Relaxed crystal structures

CrRhF6 (R-3), relaxed in r2SCAN+U:
{"group": "R-3", "cell": {"a": 4.89, "c": 13.472}, "sites": [["Cr", "3a", 0, 0, 0], ["Rh", "3b", 0, 0, 0.5], ["F", "18f", 0.0134, 0.3264, 0.0818]]}

CrIrF6 (R-3), relaxed in r2SCAN+U:
{"group": "R-3", "cell": {"a": 4.917, "c": 13.552}, "sites": [["Cr", "3a", 0, 0, 0], ["Ir", "3b", 0, 0, 0.5], ["F", "18f", 0.0101, 0.324, 0.0815]]}

CrRhF6 (R32), relaxed in r2SCAN+U:
{"group": "R32", "cell": {"a": 4.886, "c": 26.97}, "sites": [["Cr", "6c", 0, 0, 0.3744], ["Rh", "6c", 0, 0, 0.1247], ["F", "9d", 0.6382, 0, 0], ["F", "9e", 0.6625, 0, 0.5], ["F", "18f", 0.3469, 0.9937, 0.2515]]}

CrRhF6 (P312), relaxed in r2SCAN+U:
{"group": "P312", "cell": {"a": 4.775, "c": 4.526}, "sites": [["Cr", "1c", "1/3", "2/3", 0], ["Rh", "1f", "2/3", "1/3", 0.5], ["F", "6l", 0.3305, 0.9934, 0.2451]]}

GaCrF6 (P312), relaxed in r2SCAN+U:
{"group": "P312", "cell": {"a": 4.742, "c": 4.483}, "sites": [["Cr", "1c", "1/3", "2/3", 0], ["Ga", "1f", "2/3", "1/3", 0.5], ["F", "6l", 0.3499, 1.0018, 0.2522]]}

AlCrF6 (P312), relaxed in r2SCAN+U:
{"group": "P312", "cell": {"a": 4.662, "c": 4.394}, "sites": [["Cr", "1c", "1/3", "2/3", 0], ["Al", "1f", "2/3", "1/3", 0.5], ["F", "6l", 0.3579, 1.0106, 0.2585]]}

FeCrF6 (P312), relaxed in r2SCAN+U:
{"group": "P312", "cell": {"a": 4.797, "c": 4.545}, "sites": [["Cr", "1c", "1/3", "2/3", 0], ["Fe", "1f", "2/3", "1/3", 0.5], ["F", "6l", 0.3484, -0.004, 0.2479]]}

GaCrF6 (R32), relaxed in r2SCAN+U:
{"group": "R32", "cell": {"a": 4.931, "c": 26.399}, "sites": [["Cr", "6c", 0, 0, 0.3753], ["Ga", "6c", 0, 0, 0.1254], ["F", "9d", 0.6285, 0, 0], ["F", "9e", 0.6217, 0, 0.5], ["F", "18f", 0.3769, 0.0022, 0.2493]]}

GaCrF6 (Imma), relaxed in r2SCAN+U:
{"group": "Imma", "cell": {"a": 7.13, "b": 7.178, "c": 10.12}, "sites": [["Cr", "4a", 0, 0, 0], ["Ga", "4c", 0.25, 0.25, 0.25], ["F", "4e", 0, 0.25, 0.9348], ["F", "4e", 0, 0.25, 0.3118], ["F", "16j", 0.1899, 0.0635, 0.1255]]}
